Relaxed point defects in Bi3Ga5O12 (Ia-3d)

Each is one defect in a periodic cell, named by the atoms that it adds and removes. Nearby atoms may have rearranged, and its site needn't be the most stable one. Unless it was free, the lattice is the bulk crystal's, which may come from another functional.

One interstitial Ga atom (Bi12Ga21O48, charge +3), loosely relaxed in r2SCAN:
81
Lattice="6.267 6.267 -6.267 6.267 6.267 6.267 6.267 -6.267 -6.267" pbc="T T T"
O 12.166 0.627 -10.778
Ga 10.937 -0.137 -9.636
O 13.663 2.338 -8.855
O 10.082 1.372 -8.833
Ga 11.866 1.846 -8.25
O 12.12 -0.224 -8.194
Ga 13.207 4.063 -8.243
O 8.775 3.505 -7.595
O 8.112 -0.398 -6.885
O 6.892 -4.41 -6.716
O 13.201 4.517 -6.509
O 11.835 1.771 -6.444
Ga 9.389 -1.61 -6.267
Ga 9.46 4.682 -6.328
Bi 15.739 4.701 -6.171
Ga 12.55 6.328 -6.188
Bi 9.304 1.535 -6.144
O 6.927 1.838 -5.853
O 8.13 5.849 -5.681
O 10.649 -0.441 -5.566
O 14.414 6.684 -5.56
O 8.721 -2.801 -4.973
O 14.983 2.719 -4.997
O 10.056 3.541 -4.985
Bi 6.244 -3.158 -4.883
Bi 12.513 3.149 -4.816
Ga 6.25 3.12 -4.701
O 6.603 -0.632 -4.44
O 12.857 0.565 -4.309
O 12.199 5.678 -4.335
O 9.011 1.325 -3.85
O 16.024 4.896 -3.879
O 9.775 7.506 -3.824
O 4.962 2.421 -3.545
O 7.54 3.802 -3.536
O 13.802 8.751 -3.506
Bi 4.664 0.125 -3.251
Ga 7.796 0.131 -3.251
Bi 7.863 6.122 -3.274
Ga 9.454 9.316 -3.193
Bi 11.019 0.027 -3.123
Ga 9.428 3.143 -3.132
Ga 15.62 3.098 -3.128
Bi 14.033 6.221 -3.101
Ga 10.952 6.276 -3.1
O 11.229 2.398 -2.768
O 13.822 3.85 -2.761
O 5.187 -2.575 -2.581
O 8.572 -1.431 -2.513
O 2.724 1.261 -2.49
O 9.796 4.969 -2.472
O 6.661 0.676 -1.87
O 12.164 6.913 -1.85
Ga 12.526 3.126 -1.667
Bi 12.54 9.386 -1.573
Bi 6.317 2.999 -1.534
O 8.71 2.716 -1.305
O 3.795 3.522 -1.315
O 10.004 9.001 -1.336
O 4.452 -0.344 -0.613
O 10.667 0.37 -0.648
O 8.085 6.583 -0.574
O 11.9 4.383 -0.428
Bi 3.139 1.531 -0.038
Ga 9.407 1.578 0.003
Bi 9.361 4.729 -0.019
Ga 12.516 6.258 -0.017
Ga 9.338 7.834 -0.047
Ga 6.247 6.196 0.112
O 5.638 1.877 0.377
O 6.891 4.382 0.359
O 11.847 10.675 0.416
O 10.656 6.663 0.62
O 10.095 2.767 1.281
Ga 6.257 3.145 1.587
O 9.038 4.974 2.463
O 4.971 3.775 2.77
Ga 9.357 3.15 3.091
Ga 7.846 6.205 3.167
O 6.617 5.577 4.404
Ga 6.272 6.246 6.216

One interstitial Ga atom (Bi12Ga21O48, charge +1), loosely relaxed in r2SCAN:
81
Lattice="6.267 6.267 -6.267 6.267 6.267 6.267 6.267 -6.267 -6.267" pbc="T T T"
O 12.012 0.407 -10.652
Ga 11.29 2.177 -10.33
Ga 10.922 -0.318 -9.299
O 13.887 2.568 -9.068
O 10.026 1.309 -9.002
Ga 12.557 3.153 -7.895
O 8.652 3.558 -7.495
O 8.167 -0.369 -6.88
O 6.895 -4.42 -6.68
O 11.961 1.855 -6.693
O 13.185 4.4 -6.666
Ga 9.519 -1.537 -6.305
Bi 15.653 4.676 -6.259
Ga 12.526 6.224 -6.258
Bi 9.369 1.571 -6.164
Ga 9.368 4.722 -6.234
O 6.944 1.857 -5.841
O 10.715 -0.303 -5.606
O 8.096 5.897 -5.557
O 14.344 6.604 -5.597
Bi 6.916 -2.69 -5.051
O 9.41 -2.815 -4.971
O 14.958 2.711 -4.996
O 10.019 3.521 -4.984
Ga 6.241 3.133 -4.682
Bi 12.556 3.078 -4.747
O 6.601 -0.476 -4.385
O 12.918 0.679 -4.402
O 12.189 5.616 -4.365
O 8.991 1.302 -3.839
O 15.966 4.872 -3.815
O 9.806 7.494 -3.741
O 4.966 2.447 -3.53
O 7.521 3.809 -3.518
O 13.755 8.707 -3.457
Bi 7.858 6.258 -3.163
Bi 14.061 6.251 -3.163
Bi 4.681 0.024 -3.142
Bi 10.973 0 -3.108
Ga 7.839 0.051 -3.091
Ga 9.376 3.141 -3.148
Ga 10.971 6.221 -3.098
Ga 9.501 9.377 -3.073
O 11.196 2.458 -2.76
O 4.844 -2.511 -2.68
O 13.771 3.771 -2.745
O 9.016 -1.254 -2.498
O 2.755 1.276 -2.481
O 9.74 4.978 -2.491
O 12.158 6.91 -1.852
O 6.64 0.644 -1.821
O 5.892 5.508 -1.786
Bi 6.276 3.128 -1.551
Ga 12.468 3.107 -1.603
Bi 12.516 9.421 -1.506
O 8.695 2.736 -1.327
O 3.805 3.53 -1.334
O 10.067 8.993 -1.245
O 8.123 6.613 -0.656
O 4.423 -0.411 -0.596
O 10.641 0.398 -0.635
O 11.822 4.462 -0.45
Ga 9.277 1.522 -0.079
Ga 12.526 0.007 0.001
Bi 3.272 1.562 0.023
Bi 9.387 4.706 -0.004
Ga 6.288 6.273 0.016
Ga 12.507 6.346 -0.028
Ga 9.368 7.812 0.005
O 5.611 1.826 0.432
O 6.896 4.392 0.417
O 11.849 10.67 0.391
O 10.658 6.65 0.66
O 9.743 2.717 1.276
Ga 6.231 3.138 1.606
O 8.942 5.022 2.468
O 5.085 3.835 2.892
Ga 9.346 9.345 3.138
Ga 9.167 3.279 3.231
Ga 7.806 6.313 3.163
O 6.641 5.644 4.442

One interstitial Ga atom (Bi12Ga21O48, charge +2, atomic moments summing to 0.8 μB), loosely relaxed in r2SCAN:
81
Lattice="6.267 6.267 -6.267 6.267 6.267 6.267 6.267 -6.267 -6.267" pbc="T T T"
O 12.157 0.629 -10.767
Ga 10.933 -0.163 -9.633
O 11.27 3.536 -8.878
O 10.014 1.277 -8.811
O 13.631 2.415 -8.848
Ga 13.1 4.191 -8.323
O 12.125 -0.221 -8.191
Ga 11.845 1.828 -8.241
O 8.737 3.496 -7.571
O 8.113 -0.399 -6.924
O 6.895 -4.404 -6.701
O 13.209 4.501 -6.521
O 11.82 1.755 -6.432
Ga 9.374 -1.609 -6.268
Ga 9.45 4.68 -6.327
Bi 15.717 4.687 -6.219
Ga 12.557 6.334 -6.198
Bi 9.292 1.526 -6.124
O 6.923 1.859 -5.879
O 8.137 5.859 -5.672
O 10.646 -0.457 -5.566
O 14.419 6.679 -5.582
O 8.707 -2.792 -4.966
O 14.974 2.701 -4.993
O 10.048 3.535 -4.989
Bi 6.242 -3.145 -4.862
Bi 12.528 3.146 -4.815
Ga 6.252 3.121 -4.701
O 6.641 -0.577 -4.521
O 12.187 5.681 -4.353
O 12.882 0.569 -4.319
O 16.023 4.868 -3.88
O 8.986 1.307 -3.826
O 9.764 7.528 -3.804
O 4.976 2.416 -3.535
O 7.544 3.809 -3.542
O 13.819 8.738 -3.505
Bi 7.871 6.144 -3.254
Bi 4.71 0.09 -3.227
Ga 7.79 0.064 -3.201
Ga 9.45 9.346 -3.166
Bi 10.998 0.011 -3.118
Ga 9.427 3.14 -3.135
Bi 14.053 6.214 -3.103
Ga 10.953 6.287 -3.115
O 11.222 2.409 -2.763
O 13.819 3.827 -2.759
O 8.799 -1.384 -2.478
O 2.749 1.247 -2.473
O 9.793 4.983 -2.488
O 12.168 6.916 -1.866
O 6.697 0.811 -1.84
Ga 12.518 3.121 -1.66
Bi 12.561 9.402 -1.564
Bi 6.321 3.025 -1.544
O 8.726 2.744 -1.303
O 3.773 3.513 -1.308
O 10.016 8.986 -1.318
O 10.673 0.367 -0.66
O 4.457 -0.356 -0.63
O 8.082 6.587 -0.597
O 11.889 4.387 -0.436
Bi 3.141 1.544 -0.034
Ga 9.409 1.574 -0.018
Bi 9.369 4.719 -0.007
Ga 12.509 6.272 -0.046
Ga 9.339 7.821 -0.04
Ga 6.253 6.191 0.123
O 5.628 1.885 0.382
O 6.919 4.39 0.391
O 11.863 10.678 0.41
O 10.657 6.659 0.617
O 10.08 2.754 1.263
Ga 6.271 3.138 1.593
O 9.054 4.972 2.474
O 4.986 3.773 2.765
Ga 9.376 3.129 3.108
Ga 9.356 9.346 3.136
Ga 7.859 6.209 3.16
O 6.636 5.585 4.411
Ga 6.274 6.252 6.224
